Relaxed structures from a DFT study of a vacancy of Se in free-standing monolayer 2H-MoSe2

They can include metastable forms and reference structures, such as a clean host or a free molecule. Learned potentials proposed many of the starting structures, and made any amorphous part.

A slab (Mo36Se71, charge -1, net moment 3 μB), relaxed in r2SCAN+rVV10:
107
Lattice="19.822 0 0 -9.911 17.1663 0 0 0 19" pbc="T T F"
Se 0 1.906 7.841
Se 3.349 1.899 7.789
Se 16.473 1.899 7.79
Se -1.668 4.811 7.79
Se 1.667 4.81 7.79
Se -8.231 16.177 7.791
Se 8.229 16.176 7.79
Se 6.623 1.905 7.873
Se 9.911 1.906 7.893
Se 13.199 1.905 7.873
Se 4.962 4.772 7.873
Se 8.262 4.768 7.894
Se 11.559 4.769 7.894
Se 14.859 4.772 7.873
Se -3.311 7.644 7.873
Se -0.001 7.645 7.865
Se 3.309 7.643 7.874
Se 6.609 7.632 7.894
Se 9.91 7.629 7.902
Se 13.212 7.632 7.894
Se -4.955 10.491 7.894
Se -1.653 10.497 7.885
Se 1.651 10.497 7.885
Se 4.954 10.49 7.893
Se 8.257 10.487 7.894
Se 11.563 10.487 7.894
Se -6.598 13.338 7.874
Se -3.298 13.347 7.885
Se 3.297 13.347 7.885
Se 6.597 13.338 7.873
Se 9.91 13.343 7.873
Se -0.001 13.351 7.891
Se -4.942 16.204 7.866
Se -1.646 16.208 7.885
Se 1.645 16.208 7.885
Se 4.941 16.203 7.865
Mo 1.699 2.886 9.39
Mo 18.124 2.888 9.39
Mo 9.909 17.111 9.39
Mo 3.29 0.008 9.484
Mo 6.609 0 9.531
Mo 13.212 -0.001 9.531
Mo 16.531 0.007 9.483
Mo 4.949 2.846 9.51
Mo 14.872 2.847 9.509
Mo 8.257 2.858 9.547
Mo 11.565 2.859 9.546
Mo -3.29 5.723 9.509
Mo -0.001 5.706 9.484
Mo 3.288 5.723 9.509
Mo 6.605 5.72 9.543
Mo 13.216 5.721 9.543
Mo -4.953 8.582 9.547
Mo -1.654 8.584 9.531
Mo 1.652 8.584 9.531
Mo 4.952 8.582 9.547
Mo -6.607 11.447 9.547
Mo -3.301 11.445 9.547
Mo -0.001 11.443 9.546
Mo 3.3 11.445 9.547
Mo 6.606 11.447 9.547
Mo 9.91 11.446 9.543
Mo -8.251 14.317 9.509
Mo -4.955 14.303 9.532
Mo -1.653 14.305 9.546
Mo 1.652 14.305 9.546
Mo 4.954 14.303 9.531
Mo 8.249 14.317 9.51
Mo -0.001 17.162 9.547
Mo 9.91 5.719 9.555
Mo 8.256 8.584 9.555
Mo 11.564 8.584 9.555
Se 3.229 1.911 11.134
Se 16.592 1.911 11.133
Se -1.619 4.702 11.133
Se 1.618 4.701 11.132
Se -8.301 16.274 11.132
Se 8.298 16.274 11.134
Se 6.585 1.905 11.189
Se 9.911 1.905 11.203
Se 13.237 1.905 11.188
Se 4.929 4.753 11.17
Se 8.25 4.764 11.206
Se 11.571 4.764 11.205
Se 14.891 4.753 11.17
Se -3.291 7.611 11.188
Se -0.001 7.598 11.166
Se 3.29 7.611 11.188
Se 6.599 7.624 11.205
Se 9.91 7.629 11.211
Se 13.222 7.624 11.206
Se -4.954 10.491 11.203
Se -1.651 10.482 11.2
Se 1.649 10.482 11.2
Se 4.953 10.491 11.203
Se 8.259 10.499 11.206
Se 11.561 10.499 11.206
Se -6.617 13.372 11.188
Se -3.31 13.356 11.2
Se -0.001 13.351 11.202
Se 3.309 13.357 11.2
Se 6.616 13.371 11.189
Se 9.911 13.381 11.17
Se -4.983 16.228 11.166
Se -1.66 16.214 11.2
Se 1.659 16.214 11.2
Se 4.982 16.227 11.166

A slab (Mo36Se71, charge -1, net moment 1 μB), relaxed in HSE06:
107
Lattice="19.6876 0 0 -9.8438 17.05 0 0 0 19" pbc="T T F"
Se 0 1.913 7.759
Se 3.313 1.893 7.825
Se 16.375 1.892 7.824
Se -1.649 4.746 7.845
Se 1.649 4.746 7.846
Se 6.573 1.894 7.913
Se 9.844 1.894 7.93
Se 13.115 1.894 7.913
Se 4.929 4.739 7.91
Se 8.207 4.737 7.934
Se 11.481 4.738 7.934
Se 14.759 4.739 7.91
Se -3.286 7.582 7.918
Se 0 7.583 7.905
Se 3.286 7.581 7.918
Se 6.565 7.581 7.939
Se 9.844 7.581 7.946
Se 13.122 7.581 7.939
Se -4.926 10.421 7.939
Se -1.642 10.42 7.929
Se 1.642 10.42 7.929
Se 4.926 10.421 7.939
Se 8.205 10.422 7.943
Se 11.483 10.422 7.943
Se -6.57 13.263 7.924
Se -3.28 13.256 7.927
Se 0 13.257 7.929
Se 3.28 13.256 7.927
Se 6.57 13.263 7.924
Se 9.843 13.262 7.923
Se -8.224 16.106 7.862
Se -4.913 16.093 7.9
Se -1.637 16.098 7.922
Se 1.636 16.098 7.922
Se 4.913 16.093 7.899
Se 8.224 16.106 7.861
Mo 1.64 2.784 9.415
Mo 18.048 2.784 9.414
Mo 3.262 0.014 9.509
Mo 16.425 0.014 9.509
Mo 0 0.101 9.455
Mo 4.907 2.831 9.54
Mo 14.781 2.831 9.54
Mo -3.272 5.667 9.541
Mo 0 5.658 9.516
Mo 3.272 5.667 9.541
Mo 6.558 0 9.56
Mo 13.129 0 9.56
Mo 8.199 2.838 9.578
Mo 11.488 2.839 9.577
Mo 6.559 5.678 9.578
Mo 9.844 5.682 9.589
Mo 13.128 5.678 9.577
Mo -4.917 8.521 9.583
Mo -1.639 8.516 9.567
Mo 1.639 8.517 9.567
Mo 4.917 8.521 9.583
Mo 8.202 8.528 9.593
Mo 11.486 8.528 9.593
Mo -6.566 11.378 9.586
Mo -3.281 11.366 9.582
Mo 0 11.363 9.579
Mo 3.281 11.366 9.582
Mo 6.566 11.377 9.586
Mo 9.844 11.378 9.587
Mo -8.215 14.236 9.556
Mo -4.926 14.213 9.565
Mo -1.642 14.207 9.576
Mo 1.642 14.207 9.576
Mo 4.926 14.213 9.565
Mo 8.215 14.236 9.556
Mo 0 17.047 9.575
Se -1.6 4.624 11.136
Se 1.6 4.624 11.136
Se 3.192 1.886 11.161
Se 6.533 1.892 11.21
Se 9.844 1.891 11.226
Se 13.155 1.892 11.209
Se 16.495 1.885 11.16
Se 4.895 4.716 11.202
Se 8.195 4.729 11.232
Se 11.493 4.729 11.232
Se 14.793 4.716 11.202
Se -3.265 7.545 11.214
Se 0 7.532 11.196
Se 3.265 7.545 11.214
Se 6.553 7.57 11.234
Se 9.844 7.577 11.241
Se 13.134 7.57 11.234
Se -4.921 10.421 11.232
Se -1.639 10.406 11.225
Se 1.639 10.406 11.225
Se 4.921 10.42 11.232
Se 8.203 10.431 11.239
Se 11.485 10.431 11.239
Se -6.578 13.296 11.219
Se -3.289 13.268 11.223
Se 0 13.261 11.225
Se 3.289 13.268 11.223
Se 6.578 13.296 11.219
Se 9.844 13.299 11.219
Se -4.956 16.124 11.189
Se -1.651 16.106 11.22
Se 1.651 16.106 11.22
Se 4.956 16.124 11.189
Se -8.255 16.213 11.159
Se 8.255 16.213 11.159

A slab (Mo36Se71, charge -2, net moment 2 μB), relaxed in r2SCAN+rVV10:
107
Lattice="19.822 0 0 -9.911 17.1663 0 0 0 19" pbc="T T F"
Se 0.001 1.906 7.742
Se 3.326 1.902 7.832
Se 16.498 1.902 7.833
Se -1.659 4.789 7.832
Se 1.657 4.787 7.834
Se -8.245 16.197 7.834
Se 8.244 16.195 7.832
Se 6.615 1.905 7.917
Se 9.911 1.906 7.939
Se 13.208 1.905 7.918
Se 4.958 4.769 7.912
Se 8.26 4.767 7.943
Se 11.562 4.767 7.943
Se 14.863 4.77 7.912
Se -3.306 7.636 7.918
Se 0 7.649 7.896
Se 3.305 7.635 7.918
Se 6.607 7.63 7.943
Se 13.214 7.63 7.943
Se -4.955 10.49 7.94
Se -1.652 10.498 7.928
Se 1.652 10.498 7.928
Se 4.955 10.49 7.939
Se 8.258 10.489 7.943
Se 11.564 10.489 7.943
Se -6.602 13.346 7.918
Se -3.297 13.346 7.928
Se 3.297 13.346 7.927
Se 6.603 13.345 7.917
Se 9.911 13.348 7.912
Se 0 13.351 7.932
Se -4.937 16.201 7.896
Se -1.644 16.208 7.928
Se 1.645 16.208 7.927
Se 4.937 16.201 7.896
Se 9.911 7.629 7.952
Mo -0.002 0.039 9.412
Mo -1.616 2.842 9.412
Mo 1.619 2.837 9.412
Mo 3.297 0.006 9.51
Mo 16.527 0.003 9.51
Mo 4.935 2.851 9.546
Mo 14.888 2.852 9.546
Mo -3.286 5.708 9.546
Mo -0.002 5.712 9.511
Mo 3.285 5.708 9.546
Mo -8.261 14.327 9.546
Mo 8.261 14.327 9.546
Mo 8.253 2.855 9.592
Mo 11.57 2.855 9.591
Mo 6.598 5.716 9.589
Mo 9.911 5.717 9.603
Mo 13.223 5.716 9.589
Mo -4.948 8.58 9.592
Mo -1.648 8.583 9.571
Mo 1.647 8.583 9.571
Mo 4.947 8.579 9.592
Mo 8.256 8.584 9.603
Mo 11.566 8.584 9.603
Mo -3.3 11.445 9.59
Mo 0 11.444 9.587
Mo 3.3 11.445 9.59
Mo -6.606 11.452 9.592
Mo 6.606 11.452 9.592
Mo 9.911 11.454 9.589
Mo -4.952 14.308 9.571
Mo -1.651 14.304 9.587
Mo 1.651 14.304 9.587
Mo 4.953 14.308 9.57
Mo -3.305 17.161 9.57
Mo 0 17.161 9.59
Mo 3.305 17.161 9.57
Se 3.187 1.906 11.156
Se 6.569 1.902 11.227
Se 9.911 1.903 11.246
Se 13.254 1.902 11.226
Se 16.637 1.905 11.154
Se -1.593 4.667 11.156
Se 1.591 4.665 11.153
Se 4.917 4.746 11.215
Se 14.904 4.746 11.215
Se -3.281 7.598 11.227
Se 0 7.59 11.204
Se 3.28 7.597 11.227
Se -4.952 10.492 11.247
Se -1.649 10.48 11.24
Se 1.649 10.48 11.24
Se 4.952 10.492 11.247
Se -6.623 13.387 11.227
Se -3.311 13.358 11.24
Se 0 13.351 11.244
Se 3.311 13.358 11.24
Se 6.622 13.386 11.227
Se 9.911 13.395 11.215
Se -4.988 16.231 11.203
Se -1.662 16.214 11.24
Se 1.662 16.214 11.24
Se 4.989 16.231 11.203
Se -8.318 16.316 11.153
Se 8.316 16.314 11.155
Se 8.246 4.76 11.25
Se 11.576 4.76 11.25
Se 6.594 7.621 11.25
Se 9.911 7.629 11.258
Se 13.227 7.621 11.25
Se 8.259 10.505 11.25
Se 11.563 10.505 11.25

A slab (Mo36Se71, charge -2), relaxed in r2SCAN+rVV10:
107
Lattice="19.822 0 0 -9.911 17.1663 0 0 0 19" pbc="T T F"
Se 0.023 1.924 7.724
Se 3.353 1.913 7.819
Se 16.495 1.903 7.849
Se 1.68 4.804 7.823
Se 6.627 1.91 7.918
Se 9.916 1.909 7.946
Se 13.212 1.907 7.933
Se -1.646 4.706 7.9
Se 4.98 4.783 7.902
Se 14.875 4.761 7.941
Se -3.299 7.612 7.943
Se -0.004 7.631 7.904
Se 3.315 7.644 7.918
Se -1.66 10.486 7.946
Se 1.647 10.49 7.935
Se 4.959 10.495 7.947
Se -3.311 13.346 7.946
Se -0.011 13.345 7.939
Se 3.289 13.34 7.932
Se -6.621 13.366 7.944
Se 6.607 13.352 7.934
Se 9.909 13.366 7.942
Se -4.954 16.207 7.903
Se -1.654 16.207 7.934
Se 1.635 16.205 7.931
Se 4.92 16.192 7.895
Se 8.247 16.2 7.854
Se -8.312 16.252 7.902
Se 8.276 4.774 7.95
Se 11.574 4.771 7.96
Se 6.62 7.642 7.951
Se 9.922 7.637 7.97
Se 13.223 7.629 7.971
Se -4.961 10.488 7.965
Se 8.266 10.501 7.961
Se 11.565 10.5 7.972
Mo 1.655 2.854 9.369
Mo 3.303 0.046 9.519
Mo 19.674 0.152 9.476
Mo 18.214 2.659 9.47
Mo 4.951 2.865 9.541
Mo 0.037 5.696 9.52
Mo 3.306 5.715 9.541
Mo 6.59 17.159 9.517
Mo 6.598 0.001 9.575
Mo 14.89 2.841 9.574
Mo 8.259 2.858 9.597
Mo 11.571 2.854 9.605
Mo -3.28 5.685 9.575
Mo 6.612 5.725 9.591
Mo 9.921 5.722 9.618
Mo 13.232 5.71 9.615
Mo -4.938 8.574 9.618
Mo -1.643 8.567 9.59
Mo 1.647 8.573 9.576
Mo 4.952 8.584 9.597
Mo 8.263 8.593 9.618
Mo 11.572 8.589 9.628
Mo -3.304 11.444 9.609
Mo -0.004 11.438 9.596
Mo 3.297 11.441 9.595
Mo -6.607 11.465 9.618
Mo 6.605 11.457 9.606
Mo 9.909 11.468 9.616
Mo -8.279 14.348 9.577
Mo -4.964 14.321 9.589
Mo -1.658 14.304 9.596
Mo 1.643 14.3 9.591
Mo 4.943 14.304 9.578
Mo 8.254 14.339 9.575
Mo -0.006 17.162 9.595
Mo 3.296 17.157 9.577
Se -1.565 4.594 11.141
Se 1.624 4.651 11.149
Se -8.363 16.379 11.143
Se 16.605 1.849 11.217
Se 3.193 1.938 11.152
Se 6.571 1.908 11.23
Se 13.245 1.892 11.242
Se 14.913 4.735 11.247
Se 4.933 4.755 11.214
Se 0.009 7.57 11.216
Se 3.286 7.597 11.231
Se 1.647 10.47 11.245
Se 3.3 13.353 11.245
Se 6.609 13.388 11.243
Se 9.906 13.411 11.248
Se -1.671 16.218 11.245
Se 1.651 16.209 11.245
Se 4.967 16.22 11.213
Se -5 16.25 11.216
Se 8.252 16.322 11.217
Se 9.909 1.901 11.254
Se 8.252 4.762 11.258
Se 11.578 4.756 11.269
Se -3.268 7.583 11.253
Se 6.598 7.626 11.258
Se 9.914 7.632 11.276
Se 13.234 7.62 11.274
Se -4.951 10.494 11.269
Se -1.648 10.473 11.254
Se 4.948 10.492 11.255
Se 8.256 10.511 11.27
Se 11.564 10.513 11.275
Se -0.006 13.348 11.25
Se -6.629 13.408 11.253
Se -3.316 13.364 11.254

A slab (Mo36Se71, charge -2, net moment 2 μB), relaxed in HSE06:
107
Lattice="19.6876 0 0 -9.8438 17.05 0 0 0 19" pbc="T T F"
Se 0 1.894 7.753
Se 3.306 1.887 7.84
Se 16.382 1.887 7.84
Se -1.647 4.761 7.84
Se 1.646 4.76 7.84
Se -8.185 16.085 7.841
Se 8.185 16.085 7.84
Se 6.57 1.892 7.924
Se 9.844 1.894 7.944
Se 13.117 1.892 7.923
Se 4.924 4.738 7.919
Se 8.204 4.735 7.947
Se 11.483 4.735 7.947
Se 14.763 4.738 7.919
Se -3.284 7.586 7.923
Se 0 7.6 7.904
Se 3.283 7.585 7.923
Se 6.562 7.579 7.947
Se 13.125 7.579 7.947
Se -4.921 10.42 7.944
Se -1.641 10.427 7.934
Se 1.641 10.427 7.934
Se 4.921 10.42 7.944
Se 8.202 10.419 7.947
Se 11.486 10.419 7.947
Se -6.557 13.255 7.923
Se -3.274 13.257 7.934
Se 0 13.261 7.939
Se 3.275 13.257 7.934
Se 6.557 13.255 7.924
Se 9.844 13.258 7.919
Se -4.902 16.091 7.904
Se -1.633 16.099 7.934
Se 1.634 16.099 7.934
Se 4.903 16.091 7.904
Se 9.844 7.578 7.955
Mo -0.001 0.034 9.412
Mo -1.611 2.825 9.411
Mo 1.612 2.824 9.412
Mo 3.279 0.003 9.514
Mo 16.41 0.001 9.513
Mo 4.905 2.833 9.546
Mo 14.783 2.833 9.546
Mo -3.265 5.673 9.546
Mo -0.001 5.679 9.513
Mo 3.265 5.673 9.546
Mo -8.204 14.227 9.546
Mo 8.204 14.227 9.546
Mo 8.197 2.837 9.589
Mo 11.49 2.837 9.589
Mo 6.555 5.679 9.586
Mo 9.844 5.68 9.599
Mo 13.132 5.679 9.586
Mo -4.915 8.522 9.589
Mo -1.637 8.527 9.57
Mo 1.637 8.526 9.57
Mo 4.915 8.522 9.589
Mo 8.2 8.526 9.599
Mo 11.487 8.526 9.599
Mo -6.561 11.374 9.589
Mo -3.278 11.368 9.589
Mo 0 11.367 9.586
Mo 3.278 11.368 9.589
Mo 6.561 11.374 9.589
Mo 9.844 11.375 9.586
Mo -4.919 14.21 9.571
Mo -1.64 14.208 9.586
Mo 1.64 14.208 9.586
Mo 4.919 14.21 9.57
Mo -3.281 17.046 9.571
Mo 0 17.046 9.589
Mo 3.282 17.046 9.57
Se 3.169 1.894 11.149
Se 16.519 1.894 11.148
Se -1.584 4.639 11.148
Se 1.584 4.638 11.148
Se -8.259 16.201 11.148
Se 8.259 16.2 11.149
Se 6.526 1.891 11.219
Se 9.844 1.891 11.237
Se 13.162 1.891 11.218
Se 4.886 4.716 11.206
Se 8.191 4.729 11.24
Se 11.496 4.729 11.24
Se 14.802 4.715 11.206
Se -3.26 7.548 11.218
Se 0 7.543 11.198
Se 3.26 7.548 11.218
Se 6.55 7.571 11.24
Se 9.844 7.578 11.247
Se 13.137 7.571 11.24
Se -4.919 10.421 11.237
Se -1.638 10.41 11.232
Se 1.638 10.41 11.232
Se 4.919 10.421 11.237
Se 8.203 10.433 11.24
Se 11.484 10.433 11.24
Se -6.578 13.294 11.219
Se -3.288 13.268 11.232
Se 0 13.261 11.236
Se 3.288 13.268 11.232
Se 6.578 13.294 11.219
Se 9.844 13.302 11.206
Se -4.952 16.12 11.198
Se -1.65 16.105 11.232
Se 1.65 16.105 11.232
Se 4.952 16.12 11.198

A slab (Mo36Se71, charge -2), relaxed in HSE06:
107
Lattice="19.6876 0 0 -9.8438 17.05 0 0 0 19" pbc="T T F"
Se 0.021 1.909 7.733
Se 3.336 1.896 7.825
Se 1.668 4.776 7.83
Se 6.583 1.897 7.924
Se 13.123 1.895 7.938
Se 16.383 1.891 7.853
Se -1.635 4.673 7.908
Se 14.775 4.73 7.947
Se 4.947 4.751 7.909
Se -3.277 7.56 7.95
Se -0.004 7.579 7.912
Se 3.293 7.593 7.924
Se 1.635 10.418 7.94
Se 3.267 13.249 7.936
Se -0.011 13.253 7.945
Se 6.564 13.26 7.939
Se 9.843 13.274 7.948
Se -8.257 16.143 7.91
Se -4.92 16.097 7.91
Se -1.643 16.097 7.939
Se 1.623 16.095 7.935
Se 4.883 16.08 7.898
Se 8.192 16.089 7.857
Se 9.85 1.896 7.951
Se 8.221 4.742 7.955
Se 11.496 4.738 7.965
Se 6.576 7.591 7.955
Se 9.856 7.585 7.975
Se 13.133 7.576 7.976
Se -4.927 10.417 7.971
Se -1.649 10.414 7.952
Se 4.927 10.424 7.952
Se 8.211 10.429 7.966
Se 11.487 10.428 7.977
Se -6.577 13.275 7.95
Se -3.289 13.255 7.952
Mo 1.649 2.836 9.368
Mo 3.282 0.044 9.519
Mo 19.536 0.145 9.472
Mo 18.086 2.641 9.467
Mo 4.92 2.846 9.54
Mo 0.035 5.657 9.521
Mo 3.285 5.677 9.54
Mo 6.542 17.04 9.511
Mo 6.555 0.001 9.573
Mo 8.205 2.84 9.595
Mo 11.494 2.836 9.602
Mo 14.79 2.822 9.573
Mo -3.259 5.647 9.575
Mo 6.569 5.687 9.589
Mo 9.854 5.683 9.615
Mo 13.141 5.671 9.613
Mo -4.906 8.515 9.616
Mo -1.632 8.509 9.589
Mo 1.637 8.515 9.575
Mo 4.921 8.527 9.595
Mo 8.208 8.535 9.616
Mo 11.493 8.531 9.625
Mo -6.563 11.386 9.616
Mo -3.282 11.366 9.607
Mo -0.004 11.36 9.595
Mo 3.275 11.363 9.593
Mo 6.562 11.378 9.603
Mo 9.842 11.389 9.614
Mo -8.223 14.248 9.576
Mo -4.931 14.223 9.588
Mo -1.647 14.207 9.594
Mo 1.631 14.202 9.588
Mo 4.909 14.206 9.574
Mo 8.199 14.241 9.574
Mo -0.006 17.045 9.592
Mo 3.273 17.04 9.574
Se 3.175 1.926 11.146
Se -1.556 4.564 11.132
Se 1.617 4.62 11.141
Se -8.306 16.267 11.133
Se 16.493 1.831 11.208
Se 6.528 1.896 11.221
Se 9.843 1.888 11.245
Se 13.157 1.879 11.231
Se 4.901 4.723 11.205
Se 8.197 4.73 11.249
Se 14.811 4.703 11.239
Se -3.247 7.531 11.244
Se 0.01 7.519 11.208
Se 3.266 7.545 11.221
Se 6.555 7.575 11.249
Se -1.636 10.401 11.245
Se 1.636 10.399 11.236
Se 4.916 10.421 11.246
Se -6.585 13.315 11.244
Se -3.294 13.273 11.245
Se -0.006 13.257 11.241
Se 3.278 13.262 11.235
Se 6.565 13.297 11.232
Se 9.839 13.319 11.24
Se -4.965 16.14 11.208
Se -1.659 16.108 11.236
Se 1.64 16.099 11.234
Se 4.933 16.109 11.201
Se 8.192 16.213 11.208
Se 11.499 4.724 11.26
Se 9.847 7.58 11.267
Se 13.143 7.568 11.265
Se -4.918 10.422 11.26
Se 8.2 10.439 11.261
Se 11.485 10.441 11.266

A slab (Mo36Se71, charge -2), relaxed in HSE06:
107
Lattice="19.6876 0 0 -9.8438 17.05 0 0 0 19" pbc="T T F"
Se -0.002 1.897 7.758
Se 3.314 1.883 7.833
Se 16.368 1.896 7.827
Se 1.635 4.737 7.847
Se -1.662 4.768 7.827
Se -8.176 16.079 7.832
Se 8.2 16.107 7.846
Se 6.573 1.891 7.92
Se 9.843 1.894 7.938
Se 13.112 1.895 7.914
Se 4.92 4.732 7.918
Se 8.2 4.736 7.942
Se 11.477 4.738 7.94
Se 14.753 4.743 7.909
Se -3.289 7.589 7.914
Se -0.003 7.594 7.896
Se 3.279 7.575 7.92
Se 6.559 7.578 7.943
Se 13.12 7.583 7.94
Se -4.922 10.42 7.938
Se -1.641 10.426 7.926
Se 1.642 10.423 7.928
Se 4.922 10.419 7.939
Se 8.202 10.422 7.943
Se 11.484 10.422 7.942
Se -6.554 13.253 7.919
Se -3.272 13.255 7.927
Se 0.003 13.259 7.931
Se 3.278 13.258 7.928
Se 6.563 13.264 7.919
Se 9.846 13.264 7.918
Se -4.898 16.088 7.902
Se -1.631 16.097 7.927
Se 1.635 16.099 7.926
Se 4.906 16.097 7.895
Se 9.84 7.58 7.95
Mo 0.056 0.043 9.419
Mo -1.633 2.838 9.39
Mo 1.631 2.773 9.422
Mo 3.28 0 9.512
Mo 16.402 0.026 9.505
Mo 4.907 2.825 9.547
Mo 14.775 2.837 9.536
Mo -3.273 5.678 9.536
Mo -0.025 5.674 9.506
Mo 3.26 5.662 9.543
Mo -8.196 14.229 9.546
Mo 8.211 14.238 9.542
Mo 8.198 2.837 9.584
Mo 11.487 2.838 9.582
Mo 6.552 5.676 9.583
Mo 9.839 5.682 9.594
Mo 13.125 5.683 9.578
Mo -4.918 8.524 9.583
Mo -1.639 8.526 9.562
Mo 1.634 8.521 9.564
Mo 4.911 8.52 9.584
Mo 8.197 8.528 9.595
Mo 11.484 8.53 9.594
Mo -6.561 11.373 9.585
Mo -3.277 11.367 9.582
Mo 0.001 11.366 9.579
Mo 3.279 11.368 9.582
Mo 6.562 11.379 9.584
Mo 9.844 11.379 9.583
Mo -4.915 14.206 9.566
Mo -1.637 14.206 9.579
Mo 1.642 14.208 9.579
Mo 4.922 14.216 9.564
Mo -3.276 17.044 9.566
Mo 0.001 17.046 9.582
Mo 3.281 17.048 9.561
Se 16.514 1.908 11.142
Se -1.599 4.636 11.143
Se 1.57 4.621 11.131
Se 8.269 16.222 11.129
Se 3.19 1.877 11.164
Se 6.533 1.888 11.216
Se 9.845 1.89 11.231
Se 13.159 1.892 11.211
Se 4.883 4.712 11.205
Se 8.189 4.729 11.236
Se 11.492 4.731 11.234
Se 14.793 4.72 11.197
Se -3.263 7.55 11.212
Se -0.006 7.537 11.19
Se 3.255 7.541 11.213
Se 6.547 7.571 11.235
Se 9.841 7.579 11.242
Se 13.133 7.573 11.234
Se -4.918 10.42 11.232
Se -1.637 10.408 11.225
Se 1.638 10.407 11.224
Se 4.919 10.422 11.231
Se 8.202 10.436 11.235
Se 11.483 10.435 11.236
Se -6.572 13.29 11.216
Se -3.283 13.265 11.226
Se 0.003 13.259 11.228
Se 3.291 13.27 11.224
Se 6.581 13.303 11.212
Se 9.844 13.307 11.204
Se -4.944 16.115 11.193
Se -1.645 16.103 11.226
Se 1.653 16.106 11.224
Se 4.955 16.128 11.19
Se -8.234 16.19 11.164

A slab (Mo36Se71, charge +1, net moment 1 μB), relaxed in HSE06:
107
Lattice="19.6876 0 0 -9.8438 17.05 0 0 0 19" pbc="T T F"
Se 0 1.895 7.812
Se 3.283 1.922 7.815
Se 16.405 1.922 7.815
Se -1.665 4.724 7.815
Se 1.666 4.724 7.815
Se -8.226 16.087 7.815
Se 8.226 16.087 7.815
Se 6.564 1.903 7.869
Se 9.844 1.9 7.88
Se 13.124 1.903 7.869
Se 4.928 4.74 7.872
Se 8.206 4.74 7.882
Se 11.482 4.74 7.882
Se 14.76 4.74 7.872
Se -3.289 7.575 7.868
Se 0 7.566 7.862
Se 3.289 7.575 7.868
Se 6.567 7.578 7.882
Se 9.844 7.578 7.887
Se 13.121 7.578 7.882
Se -4.926 10.417 7.88
Se -1.643 10.416 7.871
Se 1.643 10.416 7.871
Se 4.927 10.417 7.88
Se 8.205 10.416 7.882
Se 11.483 10.416 7.882
Se -6.569 13.256 7.869
Se -3.286 13.261 7.871
Se 0 13.261 7.873
Se 3.286 13.261 7.871
Se 6.569 13.256 7.869
Se 9.844 13.254 7.872
Se -4.932 16.109 7.862
Se -1.642 16.107 7.871
Se 1.643 16.107 7.871
Se 4.932 16.109 7.862
Mo 0 0.015 9.435
Mo -1.627 2.834 9.435
Mo 1.628 2.834 9.435
Mo 3.232 0.029 9.476
Mo 6.552 0.009 9.515
Mo 9.844 0.002 9.524
Mo 13.136 0.009 9.515
Mo 16.456 0.029 9.476
Mo 4.908 2.839 9.514
Mo 8.198 2.844 9.53
Mo 11.49 2.844 9.529
Mo 14.78 2.839 9.514
Mo 0 5.626 9.476
Mo -3.271 5.672 9.514
Mo 3.272 5.672 9.514
Mo 6.562 5.683 9.532
Mo 9.844 5.683 9.537
Mo 13.126 5.683 9.532
Mo -1.643 8.511 9.515
Mo 1.643 8.511 9.515
Mo 4.921 8.519 9.529
Mo 8.203 8.525 9.537
Mo 11.485 8.525 9.537
Mo 14.767 8.519 9.529
Mo -3.283 11.366 9.524
Mo 0 11.361 9.52
Mo 3.283 11.366 9.524
Mo 6.568 11.37 9.529
Mo 9.844 11.368 9.532
Mo 13.12 11.37 9.529
Mo -8.207 14.222 9.514
Mo -4.935 14.213 9.515
Mo -1.645 14.211 9.52
Mo 1.646 14.211 9.52
Mo 4.936 14.213 9.515
Mo 8.208 14.222 9.514
Se 3.208 1.901 11.13
Se 16.48 1.901 11.13
Se -1.61 4.669 11.13
Se 1.61 4.669 11.13
Se 0 7.53 11.144
Se -4.963 16.127 11.144
Se 4.964 16.127 11.144
Se -8.246 16.163 11.13
Se 8.246 16.163 11.13
Se 6.546 1.893 11.172
Se 9.844 1.893 11.177
Se 13.142 1.893 11.172
Se 4.911 4.73 11.17
Se 8.2 4.734 11.185
Se 11.488 4.734 11.185
Se 14.777 4.73 11.17
Se -3.272 7.564 11.171
Se 3.272 7.564 11.172
Se 6.559 7.576 11.185
Se 9.844 7.578 11.188
Se 13.129 7.576 11.185
Se -4.921 10.42 11.177
Se -1.638 10.408 11.169
Se 1.639 10.408 11.169
Se 4.921 10.42 11.177
Se 8.203 10.424 11.185
Se 11.485 10.424 11.185
Se -6.57 13.276 11.172
Se -3.29 13.268 11.169
Se 0 13.261 11.168
Se 3.29 13.268 11.169
Se 6.57 13.276 11.172
Se 9.844 13.273 11.17
Se -1.651 16.107 11.169
Se 1.651 16.107 11.169
